Relaxed surfaces of Mn2FeB2 (P4/mbm)

Miller indices refer to the conventional cell with roughly a = 5.4 Å, c = 3.0 Å. A slab's termination, or an adsorbate's site, needn't be the most stable one. Unless it was free, the lattice is the bulk crystal's, which may come from another functional.

A (310) slab (28 B, 14 Fe and 28 Mn atoms, net moment 96.6 μB), relaxed in r2SCAN:
70
Lattice="2.9708 0 0 0 17.3405 0 0 0 25.6069" pbc="T T F"
Mn 0 10.06 7.226
Mn 0 7.15 7.384
B 1.485 15.586 7.353
Fe 1.485 12.187 7.481
Fe 1.485 3.409 7.598
B 1.485 5.633 7.707
B 1.485 1.323 7.784
Mn 0 17.051 7.813
Mn 0 14.27 7.949
B 1.485 8.684 8.054
B 1.485 10.345 8.804
Mn 0 4.9 8.992
Mn 0 2.072 9.08
B 1.485 0.457 9.321
B 1.485 13.437 9.346
Fe 1.485 6.926 9.371
Fe 1.485 15.651 9.416
Mn 0 11.817 9.531
Mn 0 8.948 9.661
B 1.485 3.504 9.816
B 1.485 5.136 10.612
Mn 0 14.2 10.807
Mn 0 17.088 10.778
Fe 1.485 10.413 11.032
B 1.485 12.602 10.968
Fe 1.485 1.736 11.106
B 1.485 8.209 11.113
Mn 0 6.592 11.326
Mn 0 3.72 11.412
B 1.485 15.661 11.567
Mn 0 11.885 12.425
B 1.485 17.281 12.391
Mn 0 9.021 12.502
B 1.485 7.399 12.736
Fe 1.485 5.202 12.803
Fe 1.485 13.872 12.803
B 1.485 3.005 12.871
Mn 0 1.383 13.105
B 1.485 10.464 13.216
Mn 0 15.86 13.182
B 1.485 12.084 14.04
Mn 0 6.685 14.195
Mn 0 3.812 14.281
B 1.485 2.196 14.494
Fe 1.485 8.668 14.501
B 1.485 15.142 14.639
Fe 1.485 17.332 14.575
Mn 0 10.657 14.829
Mn 0 13.545 14.8
B 1.485 5.269 14.995
B 1.485 6.901 15.791
Mn 0 1.457 15.946
Mn 0 15.928 16.076
Fe 1.485 3.478 16.236
Fe 1.485 12.094 16.191
B 1.485 9.947 16.286
B 1.485 14.308 16.261
Mn 0 8.332 16.527
Mn 0 5.504 16.615
B 1.485 0.059 16.803
B 1.485 1.72 17.553
Mn 0 13.475 17.658
B 1.485 9.081 17.823
Mn 0 10.694 17.794
B 1.485 4.771 17.9
Fe 1.485 6.996 18.009
Fe 1.485 15.558 18.126
Mn 0 3.254 18.223
B 1.485 12.158 18.254
Mn 0 0.344 18.381

A (311) slab (28 B, 14 Fe and 28 Mn atoms, net moment 97.5 μB), relaxed in r2SCAN:
70
Lattice="6.2366 0 0 1.9911 9.5644 0 0 0 24.3086" pbc="T T F"
Mn 2.752 8.946 7.19
Mn 3.25 0.924 7.29
B 1.221 1.427 7.403
Fe 5.096 7.984 7.611
Fe 4.023 3.351 7.661
B 3.303 6.849 7.68
B 6.912 9.121 7.725
B 7.064 4.935 8.147
Mn 5.03 5.6 8.237
Mn 7.395 7.042 8.227
Mn 5.67 1.446 8.545
B 5.952 3.674 8.575
Mn 1.758 2.997 8.656
Fe 2.698 5.32 9.044
B 8.056 8.927 9.139
Fe 1.702 0.531 9.233
B 3.547 1.784 9.189
B 5.685 7.055 9.604
Mn 3.561 7.665 9.67
Mn 5.969 9.206 9.699
Mn 4.26 3.636 10.101
Mn 6.672 5.168 10.253
B 4.538 5.799 10.287
B 4.69 1.528 10.566
Fe 6.524 2.695 10.609
B 2.144 3.893 10.66
Fe 7.518 7.485 10.697
Mn 0.147 0.234 11.119
B 4.264 9.178 11.084
Mn 2.585 1.804 11.158
Mn 2.819 5.769 11.66
Mn 5.237 7.313 11.736
B 3.125 7.936 11.796
B 3.267 3.663 12.073
Fe 4.114 0.066 12.154
Fe 5.109 4.849 12.154
B 6.952 6.034 12.236
B 0.857 1.761 12.513
Mn 4.982 2.384 12.573
Mn 1.163 3.928 12.648
B 5.955 0.519 13.224
Mn 7.633 7.893 13.151
Mn 3.836 9.464 13.19
Fe 2.701 2.213 13.612
B 1.838 5.805 13.649
Fe 3.694 7.002 13.7
B 5.529 8.169 13.742
B 5.681 3.898 14.022
Mn 3.547 4.529 14.055
Mn 5.958 6.061 14.207
Mn 4.249 0.492 14.61
Mn 6.658 2.032 14.639
B 4.534 2.643 14.704
B 6.672 7.913 15.119
Fe 2.28 9.166 15.075
B 2.163 0.77 15.17
Fe 1.284 4.377 15.265
B 4.267 6.023 15.734
Mn 2.224 6.7 15.653
Mn 4.549 8.251 15.764
Mn 2.824 2.655 16.081
Mn 5.189 4.097 16.072
B 3.155 4.762 16.161
B 3.307 0.576 16.584
B 0.679 2.848 16.628
Fe 6.196 6.346 16.648
Fe 5.123 1.713 16.698
B 2.761 8.271 16.906
Mn 6.968 8.773 17.018
Mn 1.23 0.752 17.118

A (111) slab (20 B, 10 Fe and 20 Mn atoms, net moment 69.9 μB), relaxed in r2SCAN with the first 20 atoms held:
50
Lattice="6.2366 0 0 1.4152 6.0739 0 0 0 25.7132" pbc="T T F"
Mn 0.42 1.085 10.677
Fe 2.699 2.142 10.677
Mn 4.978 3.2 10.677
Fe 6.525 5.179 10.677
B 4.545 1.133 11.305
Mn 4.246 5.845 11.498
B 3.263 3.907 11.856
B 2.135 5.328 11.856
Mn 1.152 3.389 12.214
B 5.673 2.028 12.408
Fe 1.283 1.019 13.036
Mn 3.562 2.076 13.036
Fe 5.109 4.056 13.036
Mn 6.656 6.035 13.036
B 3.13 0.009 13.663
Mn 2.83 4.722 13.857
B 1.848 2.784 14.215
B 6.956 4.205 14.215
Mn 5.973 2.266 14.573
B 4.258 0.905 14.766
B 4.534 0.043 7.293
B 3.481 1.369 7.293
Mn 3.953 5.613 7.548
B 2.263 4.271 7.782
Fe 0.194 0.228 8.2
Fe 4.092 3.174 8.2
Mn 1.862 2.2 8.314
Mn 6.391 4.352 8.314
B 5.984 2.275 8.904
Mn 4.297 0.936 9.217
B 2.123 0.38 9.481
B 4.678 5.018 9.481
Mn 2.567 4.513 9.896
B 0.843 3.145 10.047
Mn 2.155 0.954 15.416
Fe 3.697 2.935 15.381
Mn 5.244 4.92 15.416
Fe 7.523 5.971 15.381
B 3.143 4.97 16.005
Mn 1.412 3.596 16.191
B 0.433 1.65 16.605
B 5.531 3.084 16.605
Mn 4.556 1.141 16.849
B 4.273 5.867 17.183
Mn 3.791 3.802 17.701
Mn 2.152 5.867 17.701
Fe 2.334 1.81 17.822
Fe 6.118 4.899 17.822
B 1.731 3.849 18.349
Mn 6.279 2.509 18.578

A (110) slab (24 B, 12 Fe and 24 Mn atoms, net moment 82.1 μB), relaxed in r2SCAN with the first 22 atoms held:
60
Lattice="5.9417 0 0 0 7.7549 0 0 0 25.9124" pbc="T T F"
B 1.485 5.816 11.017
B 4.456 5.816 11.017
Mn 0 1.939 11.46
Mn 2.971 1.939 11.46
Fe 1.485 0 12.049
Fe 4.456 0 12.049
Fe 1.485 3.877 12.049
Fe 4.456 3.877 12.049
Mn 0 5.816 12.638
Mn 2.971 5.816 12.638
B 1.485 1.939 13.08
B 4.456 1.939 13.08
Mn 0 0.589 13.988
Mn 2.971 0.589 13.988
Mn 0 3.289 13.988
Mn 2.971 3.289 13.988
B 1.485 4.909 13.988
B 4.456 4.909 13.988
B 1.485 6.723 13.988
B 4.456 6.723 13.988
B 1.485 1.939 14.895
B 4.456 1.939 14.895
B 1.485 1.939 7.405
Mn 0.004 5.816 7.576
Mn 2.967 5.816 7.576
Fe 1.485 0.075 8.104
Fe 4.456 0.096 8.071
Fe 1.485 3.802 8.104
Fe 4.456 3.781 8.071
Mn 0.033 1.939 8.864
Mn 2.938 1.939 8.864
B 4.456 5.816 9.145
B 1.485 5.816 9.155
B 1.485 1.015 10.134
B 4.456 1.029 10.101
B 4.456 2.848 10.101
B 1.485 2.862 10.134
Mn 2.977 4.477 10.112
Mn 5.935 4.477 10.112
Mn 2.977 7.156 10.112
Mn 5.935 7.156 10.112
Mn 0.019 5.816 15.325
Mn 2.951 5.816 15.325
Fe 4.456 0.006 15.871
Fe 1.485 3.886 15.903
Fe 4.456 3.871 15.871
Fe 1.485 7.746 15.903
Mn 0.021 1.939 16.677
Mn 2.95 1.939 16.677
B 4.456 5.816 16.853
B 1.485 5.816 17.013
B 4.456 1.029 17.73
B 4.456 2.849 17.73
B 1.485 0.995 17.775
B 1.485 2.882 17.775
Mn 3.022 4.436 17.856
Mn 5.891 4.436 17.856
Mn 3.022 7.196 17.856
Mn 5.891 7.196 17.856
B 4.456 5.816 18.597

A (221) slab (28 B, 14 Fe and 28 Mn atoms, net moment 98.4 μB), relaxed in r2SCAN with the first 25 atoms held:
70
Lattice="7.7549 0 0 3.8775 7.0949 0 0 0 25.2043" pbc="T T F"
Mn 5.816 2.535 10.932
B 4.909 0.553 11.251
B 6.723 0.553 11.251
Fe 3.877 4.101 11.251
Fe 7.755 4.101 11.251
Mn 9.694 5.666 11.57
B 1.939 0.057 12.011
Mn 3.289 1.797 12.063
Mn 8.344 1.797 12.063
B 1.939 3.537 12.115
Mn 5.816 5.023 12.556
B 4.909 3.041 12.875
B 6.723 3.041 12.875
Fe 3.877 6.589 12.875
Fe 7.755 6.589 12.875
Mn 5.816 1.059 13.193
B 1.939 2.545 13.634
Mn 3.289 4.285 13.686
Mn 8.344 4.285 13.686
B 9.694 6.025 13.738
Mn 1.939 0.416 14.179
Fe 3.877 1.982 14.498
Fe 7.755 1.982 14.498
B 4.909 5.529 14.498
B 6.723 5.529 14.498
Mn 4.507 1.543 7.226
Mn 7.125 1.543 7.226
B 9.694 6.831 7.174
B 5.816 3.137 7.375
Mn 9.694 4.674 7.732
Fe 3.868 6.256 7.922
Fe 7.765 6.256 7.922
B 2.803 2.67 8.041
B 8.83 2.67 8.041
Mn 1.939 0.731 8.429
Mn 4.462 3.901 8.748
Mn 7.171 3.901 8.748
B 5.816 2.162 8.847
B 5.816 5.668 8.763
Mn 5.816 0.047 9.349
Fe 3.868 1.619 9.647
Fe 7.764 1.619 9.647
B 2.855 5.158 9.622
B 8.778 5.158 9.622
Mn 1.939 3.188 9.983
B 5.816 4.661 10.331
Mn 4.481 6.388 10.412
Mn 7.152 6.388 10.412
B 1.939 1.051 10.517
Mn 5.816 3.543 14.785
B 9.694 5.039 15.247
Mn 8.349 6.784 15.329
Mn 11.038 6.784 15.329
B 5.816 1.413 15.416
Mn 1.939 2.92 15.721
B 1.029 0.922 16.125
B 2.848 0.922 16.125
Fe 3.916 4.479 16.214
Fe 7.717 4.479 16.214
Mn 5.816 6.039 16.35
B 5.816 3.911 16.902
B 5.816 0.442 17.008
Mn 4.441 2.194 16.966
Mn 7.191 2.194 16.966
Mn 9.694 5.344 17.318
B 2.803 3.417 17.655
B 8.829 3.417 17.655
Fe 3.899 6.88 17.753
Fe 7.733 6.88 17.753
Mn 1.939 1.523 17.984
